Relaxed structures from a DFT study of these cases:
- an O vacancy with 2 Al in place of Zr and Hf beside it near the interface of orthorhombic Hf0.5Zr0.5O2(100) on amorphous SiO2
- an O vacancy near the interface of orthorhombic Hf0.5Zr0.5O2(100) on amorphous SiO2

They can include metastable forms and reference structures, such as a clean host or a free molecule. Learned potentials proposed many of the starting structures, and made any amorphous part.

A periodic cell (Al2Hf24O173Si37Zr24, charge -4), relaxed in r2SCAN:
260
Lattice="11.3069 0 0 0.0483 11.343 0 0 0 25.8547" pbc="T T T"
O 11.191 10.263 0.023
O 2.882 5.968 0.145
O 9.693 7.978 0.065
O 6.739 0.995 0.198
O 9.316 1.857 0.216
O 4.936 7.579 0.226
O 0.374 6.797 0.292
O 7.273 8.765 0.269
O 4.856 4.055 0.355
O 2.454 10.894 0.372
Zr 9.127 4.094 0.873
Zr 2.4 1.854 0.981
Hf 1.088 5.001 1.011
Hf 3.568 9.293 1.1
Zr 11.268 8.603 1.215
Zr 4.628 5.754 1.309
Zr 6.857 10.58 1.332
Hf 10.47 0.651 1.443
Hf 5.899 2.751 1.375
Hf 8.209 7.3 1.54
O 10.973 3.582 1.74
O 8.842 10.801 1.718
O 4.23 1.577 1.765
O 6.575 6.14 1.786
O 1.866 8.422 1.848
O 7.666 3.299 2.416
O 2.042 3.408 2.448
O 9.077 5.445 2.43
O 5.236 10.074 2.372
O 0.955 1.097 2.454
O 3.131 5.583 2.637
O 9.919 7.97 2.616
O 4.147 7.891 2.687
O 11.052 10.27 2.682
O 6.457 0.999 2.769
O 5.229 4.067 2.936
O 0.65 6.122 2.909
O 7.44 8.964 2.87
O 2.981 10.714 3.016
O 9.777 1.638 3.108
Zr 4.576 0.49 3.626
Zr 0.233 2.889 3.623
Zr 7.134 5.217 3.616
Zr 2.376 7.323 3.62
Zr 9.272 9.764 3.714
Hf 7.916 1.863 4.024
Hf 3.434 4.092 4.02
Hf 10.163 6.342 4.003
Hf 5.678 8.543 3.975
Hf 1.25 10.912 3.995
O 3.489 2.004 4.439
O 10.316 4.23 4.514
O 5.753 6.519 4.507
O 1.239 8.822 4.484
O 8.112 11.157 4.542
O 0.499 1.314 5.023
O 5.076 10.332 5.001
O 7.282 3.586 5.097
O 2.74 5.834 5.119
O 9.524 8.162 5.078
O 1.674 3.582 5.234
O 6.166 1.322 5.338
O 8.515 5.803 5.307
O 3.927 8.106 5.303
O 10.738 10.412 5.285
O 4.652 4.262 5.736
O 0.172 6.564 5.683
O 6.957 8.818 5.665
O 2.493 11.119 5.703
O 9.153 2.028 5.754
Zr 2.3 1.841 6.294
Zr 9.097 4.065 6.344
Zr 4.553 6.362 6.296
Zr 0.065 8.642 6.272
Zr 6.852 10.916 6.282
Hf 10.35 0.656 6.622
Hf 8.128 7.446 6.59
Hf 3.629 9.7 6.627
Hf 5.865 2.913 6.666
Hf 1.35 5.178 6.652
O 1.9 8.597 7.137
O 4.135 1.764 7.171
O 10.955 4.018 7.167
O 6.398 6.3 7.164
O 8.673 10.844 7.157
O 0.813 1.168 7.586
O 9.888 7.964 7.628
O 5.388 10.263 7.61
O 3.12 5.705 7.713
O 7.598 3.476 7.766
O 2.002 3.426 7.936
O 8.737 5.718 7.882
O 10.997 10.274 7.873
O 6.517 1.194 7.978
O 4.225 8.053 7.968
O 0.738 6.279 8.342
O 7.513 8.608 8.334
O 9.742 1.821 8.394
O 5.223 4.018 8.439
O 3.027 10.849 8.378
Zr 9.227 9.794 8.938
Zr 4.727 0.677 8.956
Zr 0.196 2.896 8.955
Zr 6.894 5.277 8.957
Zr 2.459 7.468 8.963
Hf 10.195 6.454 9.161
Hf 1.19 10.808 9.206
Hf 5.741 8.735 9.273
Hf 7.921 1.937 9.381
Hf 3.411 4.106 9.388
O 1.072 8.744 9.627
O 10.326 4.393 9.819
O 5.633 6.695 9.773
O 8.275 11.306 9.89
O 3.525 2.026 9.964
O 0.588 1.22 10.096
O 9.624 8.171 10.198
O 5.216 10.479 10.155
O 2.708 5.856 10.294
O 7.288 3.744 10.446
O 8.405 6.018 10.414
O 10.706 10.33 10.541
O 1.576 3.581 10.613
O 6.148 1.506 10.659
O 3.589 8.262 10.835
O 11.287 6.627 11.019
O 6.992 8.923 10.985
O 9.177 2.231 11.137
O 4.633 4.355 11.106
O 2.288 10.89 11.073
Al 11.296 8.544 11.238
Zr 2.21 1.532 11.502
Zr 9.062 4.306 11.471
Zr 4.458 6.517 11.608
Zr 6.583 10.947 11.748
Hf 9.988 0.425 11.766
Hf 1.163 5.311 11.824
Hf 8.27 7.608 11.853
Al 2.35 9.312 12.014
Hf 5.942 3.123 12.134
O 6.47 6.292 12.211
O 10.863 4.019 12.515
O 8.338 11.156 12.512
O 0.364 1.583 12.572
O 9.948 8.538 12.668
O 2.817 6.045 12.797
O 3.45 1.136 13.032
O 8.931 5.86 13.008
O 6.014 1.396 13.189
O 7.63 3.788 13.244
O 5.245 10.436 13.192
O 1.938 3.413 13.262
Si 0.349 2.942 13.396
O 10.703 10.906 13.445
O 4.713 7.383 13.534
O 4.598 3.61 13.631
O 7.375 8.185 13.598
Si 6.25 7.061 13.691
Si 4.753 0.518 13.785
O 0.697 5.854 13.822
O 2.582 9.7 13.758
Si 10.292 9.47 13.973
Si 8.059 5.101 14.163
Si 2.173 6.19 14.334
Si 3.196 3.619 14.369
O 6.763 5.903 14.747
O 0.234 8.809 14.761
O 11.125 2.769 14.874
Si 1.834 8.989 14.969
O 9.133 9.516 15.138
O 2.891 4.993 15.159
O 2.404 7.494 15.22
O 4.693 0.695 15.439
O 2.859 2.475 15.485
O 8.994 4.897 15.481
O 0.406 0.376 15.975
Si 11.1 1.832 16.172
Si 4.074 1.884 16.354
O 9.643 7.327 16.521
O 1.892 9.688 16.473
O 9.54 1.651 16.578
O 5.07 3.174 16.566
Si 9.301 8.914 16.613
Si 9.536 5.744 16.753
Si 0.642 10.524 17.056
O 10.923 5.053 17.229
O 10.554 9.696 17.333
O 0.572 2.628 17.354
O 7.514 3.086 17.359
O 7.898 9.101 17.48
Si 6.045 3.576 17.779
O 3.623 1.467 17.871
Si 8.729 2.178 17.86
O 8.629 5.528 18.065
Si 11.141 3.778 18.208
O 6.096 5.147 18.211
O 0.99 11.27 18.468
O 8.12 0.921 18.667
O 9.759 3.079 18.747
Si 7.161 8.874 18.921
Si 7.382 5.779 19.017
O 5.578 2.707 19.065
O 5.536 8.99 19.181
Si 4.237 1.841 19.334
O 7.409 7.346 19.358
O 0.721 4.216 19.461
O 1.307 6.831 19.7
O 7.83 9.951 19.933
Si 0.396 10.904 19.924
Si 8.514 0.046 19.964
O 0.612 9.322 20.028
O 10.14 11.207 20
O 4.651 0.478 20.075
O 3.321 2.652 20.415
O 7.528 5.01 20.427
Si 1.2 5.387 20.436
O 3.135 8.651 20.384
Si 1.589 8.182 20.561
Si 4.742 8.731 20.599
O 2.68 5.087 20.976
O 1.027 0.385 21.121
O 5.128 4.326 21.217
O 8.096 0.873 21.264
O 5.249 7.397 21.358
Si 3.614 3.882 21.472
Si 4.691 0.125 21.663
Si 6.634 4.579 21.705
O 0.199 5.513 21.7
O 5.101 9.905 21.659
O 1.091 7.931 22.081
O 7.279 3.216 22.255
O 3.284 0.371 22.352
O 5.775 1.039 22.427
Si 7.281 1.618 22.417
Si 1.714 0.632 22.563
O 6.558 5.735 22.832
Si 0.476 6.628 22.865
Si 5.503 6.973 22.918
O 1.43 2.131 23.101
O 3.423 3.634 23.055
O 4.121 6.602 23.637
O 10.425 6.818 23.696
O 1.238 10.917 23.671
O 8.051 1.316 23.795
O 1.664 6.195 23.832
O 6.187 8.178 23.76
Si 2.515 2.829 24.157
Si 2.867 6.921 24.676
O 3.293 1.681 24.948
O 2.71 8.458 25.11
Si 7.895 1.841 25.305
Si 10.186 6.465 25.3
Si 5.894 8.61 25.29
Si 1.149 11.085 25.276
O 1.88 3.579 25.482
O 10.712 4.821 25.513
O 7.396 3.348 25.61
O 5.219 10.041 25.629
O 0.608 1.221 25.76
O 8.635 5.896 25.757

A periodic cell (Al2Hf24O173Si37Zr24, charge -3, net moment 1 μB), relaxed in r2SCAN:
260
Lattice="11.3069 0 0 0.0483 11.343 0 0 0 25.8547" pbc="T T T"
O 2.889 5.974 0.124
O 9.698 7.964 0.054
O 11.201 10.235 0.051
O 6.747 1.003 0.184
O 9.323 1.839 0.221
O 4.955 7.596 0.212
O 7.287 8.79 0.248
O 0.381 6.786 0.288
O 4.882 4.076 0.351
O 2.459 10.896 0.369
Zr 9.132 4.092 0.903
Zr 2.409 1.832 0.978
Hf 1.109 4.987 0.993
Hf 3.574 9.29 1.077
Zr 11.283 8.578 1.235
Zr 4.641 5.778 1.295
Zr 6.859 10.61 1.322
Hf 10.467 0.618 1.446
Hf 5.911 2.754 1.357
Hf 8.218 7.327 1.467
O 8.832 10.762 1.73
O 4.246 1.581 1.763
O 10.961 3.615 1.767
O 6.596 6.151 1.787
O 1.878 8.426 1.854
O 7.683 3.296 2.404
O 2.042 3.394 2.441
O 5.262 10.076 2.38
O 0.952 1.075 2.453
O 9.023 5.503 2.474
O 3.146 5.576 2.623
O 4.169 7.885 2.647
O 9.895 7.93 2.604
O 11.043 10.238 2.699
O 6.473 0.998 2.754
O 5.254 4.061 2.935
O 0.674 6.127 2.901
O 7.449 8.843 2.881
O 2.999 10.714 3.019
O 9.786 1.627 3.095
Zr 4.59 0.501 3.625
Zr 0.26 2.859 3.622
Zr 7.113 5.167 3.616
Zr 2.426 7.33 3.627
Zr 9.273 9.721 3.738
Hf 7.937 1.837 4.023
Hf 3.444 4.085 4.016
Hf 10.268 6.31 4.021
Hf 5.653 8.584 3.963
Hf 1.26 10.889 3.997
O 3.502 1.999 4.431
O 10.345 4.232 4.496
O 5.79 6.546 4.467
O 1.242 8.797 4.481
O 8.11 11.127 4.524
O 0.512 1.292 5.018
O 5.08 10.338 5.008
O 7.305 3.569 5.071
O 2.769 5.823 5.11
O 9.56 8.116 5.062
O 1.689 3.569 5.22
O 8.523 5.815 5.244
O 3.915 8.11 5.238
O 6.191 1.305 5.332
O 10.742 10.389 5.298
O 6.977 8.812 5.638
O 9.183 2.015 5.736
O 4.685 4.25 5.707
O 0.211 6.539 5.682
O 2.496 11.101 5.702
Zr 2.313 1.824 6.296
Zr 9.116 4.067 6.318
Zr 4.589 6.368 6.276
Zr 0.085 8.633 6.29
Zr 6.863 10.9 6.296
Hf 10.369 0.645 6.636
Hf 8.133 7.435 6.593
Hf 3.649 9.694 6.62
Hf 5.877 2.894 6.663
Hf 1.386 5.151 6.664
O 10.973 3.997 7.147
O 6.447 6.229 7.096
O 1.926 8.591 7.144
O 4.151 1.732 7.155
O 8.692 10.833 7.151
O 0.836 1.151 7.581
O 9.913 7.945 7.613
O 5.395 10.253 7.616
O 7.637 3.435 7.727
O 3.168 5.676 7.7
O 8.791 5.693 7.845
O 4.311 7.984 7.816
O 2.022 3.411 7.922
O 11.021 10.251 7.897
O 6.539 1.17 7.976
O 0.771 6.264 8.328
O 7.524 8.58 8.304
O 9.764 1.804 8.388
O 5.254 3.965 8.422
O 3.045 10.803 8.407
Zr 0.21 2.88 8.946
Zr 6.958 5.232 8.926
Zr 2.54 7.463 8.928
Zr 9.211 9.767 8.93
Zr 4.754 0.663 8.965
Hf 10.237 6.43 9.151
Hf 1.213 10.773 9.246
Hf 5.693 8.7 9.29
Hf 7.941 1.917 9.382
Hf 3.445 4.093 9.368
O 5.764 6.614 9.711
O 1.152 8.722 9.701
O 10.37 4.388 9.823
O 3.539 2.012 9.945
O 8.327 11.302 9.904
O 0.611 1.218 10.088
O 9.648 8.15 10.177
O 5.242 10.483 10.166
O 2.722 5.84 10.27
O 7.312 3.723 10.431
O 8.457 5.989 10.395
O 3.902 8.14 10.437
O 10.723 10.306 10.547
O 1.601 3.576 10.6
O 6.173 1.487 10.665
O 7.02 8.921 10.949
O 0.031 6.656 11.022
O 9.202 2.225 11.132
O 4.645 4.335 11.085
Al 11.273 8.539 11.209
O 2.237 10.941 11.178
Zr 2.217 1.621 11.499
Zr 9.077 4.295 11.476
Zr 4.486 6.51 11.528
Hf 9.982 0.411 11.758
Hf 1.19 5.317 11.813
Hf 8.272 7.585 11.823
Zr 6.575 10.921 11.774
Hf 5.955 3.112 12.135
O 6.481 6.279 12.177
Al 1.949 9.687 12.413
O 10.883 4.039 12.51
O 8.349 11.15 12.53
O 0.36 1.59 12.569
O 2.825 6.118 12.747
O 9.944 8.505 12.657
O 3.453 1.178 13.023
O 8.93 5.853 13.002
O 6.017 1.389 13.2
O 1.951 3.434 13.245
O 7.633 3.786 13.235
O 5.2 10.445 13.197
Si 0.358 2.954 13.388
O 4.716 7.427 13.444
O 10.769 10.834 13.401
O 7.369 8.191 13.55
O 4.614 3.627 13.617
Si 6.239 7.071 13.645
Si 4.736 0.537 13.793
O 0.728 5.9 13.798
Si 10.259 9.436 13.973
O 2.406 9.955 14.084
Si 8.043 5.108 14.156
Si 2.204 6.259 14.297
Si 3.214 3.658 14.36
O 6.738 5.918 14.712
O 0.15 8.757 14.836
O 11.146 2.782 14.863
O 2.932 5.057 15.109
O 9.067 9.536 15.096
O 2.413 7.555 15.218
Si 1.716 9.011 15.179
O 4.658 0.707 15.444
O 2.866 2.533 15.487
O 8.958 4.908 15.487
O 0.373 0.369 15.997
Si 11.116 1.857 16.168
Si 4.058 1.9 16.365
O 9.541 7.353 16.52
O 9.552 1.715 16.555
O 5.091 3.155 16.584
Si 9.163 8.935 16.584
O 1.68 9.607 16.715
Si 9.496 5.763 16.758
O 10.905 5.098 17.215
Si 0.451 10.564 17.15
O 0.603 2.68 17.317
O 7.52 3.048 17.437
O 7.735 9.105 17.403
O 10.344 9.765 17.365
Si 6.046 3.544 17.817
O 3.585 1.484 17.88
Si 8.781 2.179 17.884
O 8.613 5.515 18.079
Si 11.164 3.819 18.182
O 6.08 5.117 18.23
O 0.642 0.07 18.521
O 8.281 0.864 18.664
O 9.808 3.097 18.753
Si 7.07 8.871 18.874
Si 7.359 5.776 19.02
O 5.557 2.676 19.094
O 5.458 8.994 19.17
O 7.349 7.35 19.309
Si 4.196 1.841 19.352
O 0.764 4.256 19.422
O 1.33 6.86 19.698
O 7.762 9.931 19.882
Si 8.475 0 20.006
O 0.667 9.361 19.952
Si 0.306 10.918 20.008
O 4.583 0.474 20.102
O 10.059 11.071 20.32
O 3.297 2.667 20.437
O 7.522 5.037 20.445
Si 1.217 5.413 20.422
O 3.128 8.677 20.473
Si 1.581 8.211 20.561
Si 4.735 8.753 20.623
O 2.685 5.115 20.994
O 1.024 0.406 21.142
O 7.923 0.876 21.219
O 5.124 4.338 21.229
O 5.264 7.413 21.357
Si 3.609 3.9 21.482
Si 4.665 0.132 21.691
Si 6.629 4.596 21.717
O 0.199 5.528 21.676
O 5.138 9.926 21.672
O 1.008 7.977 22.061
O 7.267 3.236 22.279
O 3.26 0.317 22.4
Si 7.217 1.638 22.423
O 5.697 1.096 22.474
Si 1.699 0.622 22.587
Si 0.453 6.648 22.838
O 6.555 5.747 22.851
Si 5.509 6.991 22.912
O 1.433 2.122 23.131
O 3.416 3.651 23.068
O 4.122 6.632 23.63
O 10.408 6.794 23.69
O 1.199 10.905 23.684
O 8.037 1.314 23.775
O 1.654 6.241 23.807
O 6.197 8.2 23.75
Si 2.525 2.829 24.162
Si 2.864 6.936 24.658
O 3.311 1.69 24.962
O 2.714 8.469 25.119
Si 7.914 1.842 25.287
Si 10.199 6.444 25.289
Si 5.901 8.634 25.271
Si 1.142 11.071 25.284
O 1.882 3.569 25.494
O 10.716 4.806 25.517
O 7.427 3.352 25.608
O 5.228 10.061 25.631
O 0.601 1.205 25.774
O 8.643 5.882 25.767

A periodic cell (Al2Hf24O173Si37Zr24), relaxed in r2SCAN:
260
Lattice="11.3069 0 0 0.0483 11.343 0 0 0 25.8547" pbc="T T T"
O 9.647 7.988 0.001
O 11.155 10.263 0.025
O 6.7 1.056 0.148
O 2.846 5.996 0.166
O 9.275 1.871 0.277
O 0.301 6.77 0.324
O 4.907 7.648 0.263
O 7.225 8.835 0.258
O 4.852 4.108 0.385
O 2.407 10.909 0.381
Zr 9.076 4.114 0.934
Hf 1.059 4.956 0.919
Zr 2.386 1.826 0.956
Hf 3.518 9.303 1.093
Zr 11.252 8.603 1.19
Hf 5.88 2.764 1.344
Zr 4.61 5.816 1.301
Zr 6.793 10.687 1.276
Hf 10.431 0.6 1.43
Hf 8.191 7.396 1.4
O 8.765 10.728 1.732
O 4.219 1.591 1.772
O 10.878 3.69 1.816
O 6.559 6.192 1.858
O 1.817 8.435 1.884
O 7.65 3.317 2.414
O 1.985 3.41 2.425
O 5.277 10.076 2.408
O 0.896 1.088 2.459
O 8.857 5.605 2.585
O 9.869 7.924 2.555
O 6.446 1.02 2.733
O 3.164 5.582 2.659
O 4.098 7.928 2.721
O 11.002 10.229 2.697
O 0.66 6.129 2.939
O 5.248 4.035 2.986
O 7.437 8.673 2.969
O 2.967 10.728 3.017
O 9.749 1.619 3.097
Zr 4.561 0.507 3.626
Zr 0.219 2.849 3.613
Zr 7.022 5.116 3.648
Zr 2.35 7.314 3.631
Zr 9.22 9.702 3.722
Hf 7.912 1.811 4.01
Hf 3.387 4.071 4.004
Hf 10.262 6.302 4.017
Hf 5.607 8.59 3.99
Hf 1.224 10.886 3.995
O 3.444 1.988 4.438
O 10.291 4.241 4.512
O 5.797 6.528 4.485
O 1.232 8.807 4.531
O 8.043 11.108 4.508
O 0.466 1.284 5.039
O 9.528 8.094 5.04
O 5.009 10.335 5.028
O 7.256 3.554 5.055
O 2.716 5.804 5.116
O 1.633 3.558 5.223
O 8.428 5.829 5.24
O 6.135 1.304 5.318
O 10.674 10.391 5.294
O 3.938 8.062 5.389
O 9.134 2.015 5.748
O 4.651 4.261 5.702
O 0.162 6.543 5.708
O 6.943 8.836 5.669
O 2.441 11.086 5.722
Zr 2.266 1.802 6.301
Zr 9.067 4.066 6.302
Zr 4.534 6.301 6.307
Zr 11.312 8.656 6.287
Zr 6.795 10.904 6.293
Hf 10.335 0.645 6.646
Hf 1.33 5.134 6.633
Hf 8.071 7.443 6.583
Hf 5.826 2.876 6.665
Hf 3.586 9.689 6.678
O 8.639 10.844 7.148
O 4.107 1.762 7.153
O 10.905 4.026 7.172
O 6.359 6.319 7.168
O 1.819 8.606 7.224
O 0.788 1.167 7.629
O 9.832 7.942 7.603
O 5.352 10.237 7.629
O 7.57 3.46 7.73
O 3.078 5.703 7.703
O 1.972 3.429 7.917
O 8.698 5.693 7.853
O 10.973 10.235 7.92
O 6.469 1.196 7.976
O 4.132 8.073 8.128
O 0.698 6.29 8.343
O 7.46 8.596 8.348
O 9.708 1.811 8.392
O 5.197 4.038 8.401
O 2.996 10.87 8.366
Zr 6.88 5.244 8.944
Zr 2.338 7.443 8.924
Zr 9.133 9.802 8.898
Zr 4.676 0.662 8.963
Zr 0.175 2.9 8.959
Hf 10.133 6.385 9.132
Hf 1.198 10.845 9.304
Hf 7.903 1.956 9.356
Hf 3.387 4.112 9.365
Hf 5.701 8.723 9.375
O 10.304 4.401 9.823
O 5.66 6.641 9.8
O 3.51 2.072 9.907
O 8.163 11.299 9.865
O 1.232 8.783 9.976
O 9.591 8.133 10.124
O 0.444 1.252 10.157
O 5.258 10.514 10.181
O 2.786 5.937 10.318
O 7.289 3.749 10.435
O 8.4 6.007 10.441
O 10.669 10.3 10.547
O 1.577 3.659 10.573
O 6.155 1.532 10.659
O 0.061 6.707 11.036
Al 11.089 8.556 11.05
O 7.073 8.956 11.01
O 2.32 11.068 10.986
O 4.652 4.297 11.084
O 9.151 2.226 11.152
O 4.121 8.333 11.205
Zr 2.239 1.56 11.504
Zr 9.067 4.284 11.507
Zr 4.54 6.372 11.602
Zr 6.764 11.033 11.65
Hf 10.149 0.487 11.783
Hf 1.215 5.355 11.854
Hf 8.307 7.598 11.868
Hf 5.975 3.082 12.143
O 6.454 6.346 12.301
O 10.91 4.053 12.495
O 8.476 11.163 12.481
O 0.426 1.635 12.632
O 10.068 8.527 12.598
O 2.874 6.181 12.849
Al 4.057 9.071 12.861
O 3.546 1.197 13.007
O 8.927 5.866 13.025
O 5.179 10.417 13.13
O 6.13 1.296 13.172
O 2 3.472 13.248
O 7.623 3.81 13.25
Si 0.405 3.012 13.431
O 10.87 10.84 13.374
O 4.665 3.602 13.619
O 7.467 8.232 13.612
O 4.815 7.645 13.68
Si 4.804 0.562 13.784
O 0.751 5.834 13.842
Si 6.331 7.139 13.777
O 2.697 9.519 13.827
Si 10.378 9.451 13.953
Si 8.069 5.106 14.204
Si 3.259 3.589 14.374
Si 2.211 6.161 14.407
O 0.317 8.713 14.659
O 6.775 5.942 14.785
O 11.177 2.834 14.896
Si 1.865 8.913 15.057
O 9.217 9.515 15.089
O 2.985 4.966 15.16
O 2.429 7.425 15.35
O 4.745 0.678 15.418
O 2.907 2.428 15.451
O 9.004 4.9 15.498
O 0.419 0.399 15.96
Si 11.128 1.864 16.184
Si 4.111 1.863 16.369
O 9.641 7.335 16.487
O 1.867 9.692 16.489
O 9.562 1.69 16.55
O 5.094 3.159 16.55
Si 9.301 8.922 16.596
Si 9.552 5.756 16.779
Si 0.628 10.56 17.067
O 10.946 5.066 17.224
O 7.528 3.1 17.343
O 10.552 9.711 17.301
O 0.61 2.645 17.36
O 7.886 9.118 17.428
Si 8.748 2.198 17.846
Si 6.062 3.581 17.778
O 3.65 1.437 17.867
O 8.646 5.544 18.083
Si 11.164 3.793 18.213
O 6.11 5.153 18.196
O 0.973 11.293 18.471
O 8.146 0.93 18.634
O 9.779 3.094 18.735
Si 7.152 8.9 18.891
Si 7.38 5.8 19.017
O 5.581 2.713 19.056
O 5.529 9.02 19.169
Si 4.246 1.845 19.34
O 7.397 7.372 19.321
O 0.747 4.227 19.459
O 1.318 6.847 19.701
Si 8.515 0.067 19.946
O 7.84 9.97 19.892
Si 0.386 10.911 19.93
O 0.592 9.328 20.029
O 10.14 11.238 20.028
O 4.658 0.496 20.102
O 3.315 2.665 20.404
O 7.517 5.056 20.441
Si 1.208 5.403 20.432
O 3.125 8.696 20.387
Si 1.587 8.201 20.558
Si 4.735 8.762 20.586
O 2.675 5.107 21.008
O 1.057 0.381 21.112
O 8.066 0.902 21.235
O 5.124 4.337 21.214
O 5.216 7.414 21.354
Si 3.612 3.892 21.459
Si 4.705 0.135 21.685
Si 6.623 4.608 21.709
O 0.19 5.519 21.69
O 5.113 9.915 21.667
O 1.099 7.936 22.089
O 7.27 3.249 22.275
O 3.301 0.373 22.398
Si 7.28 1.648 22.399
O 5.782 1.05 22.467
Si 1.725 0.618 22.551
Si 0.453 6.635 22.84
O 6.514 5.756 22.854
Si 5.464 6.997 22.904
O 1.427 2.108 23.119
O 3.426 3.635 23.054
O 4.084 6.655 23.663
O 10.394 6.798 23.682
O 1.223 10.909 23.669
O 8.082 1.357 23.78
O 6.144 8.204 23.768
O 1.601 6.209 23.876
Si 2.516 2.825 24.128
Si 2.819 6.94 24.674
O 3.294 1.706 24.978
O 2.647 8.469 25.168
Si 7.901 1.886 25.271
Si 10.16 6.446 25.266
Si 5.836 8.668 25.269
Si 1.111 11.092 25.255
O 1.85 3.571 25.465
O 10.651 4.791 25.498
O 7.41 3.392 25.618
O 5.168 10.097 25.643
O 0.56 1.218 25.775
O 8.61 5.898 25.814
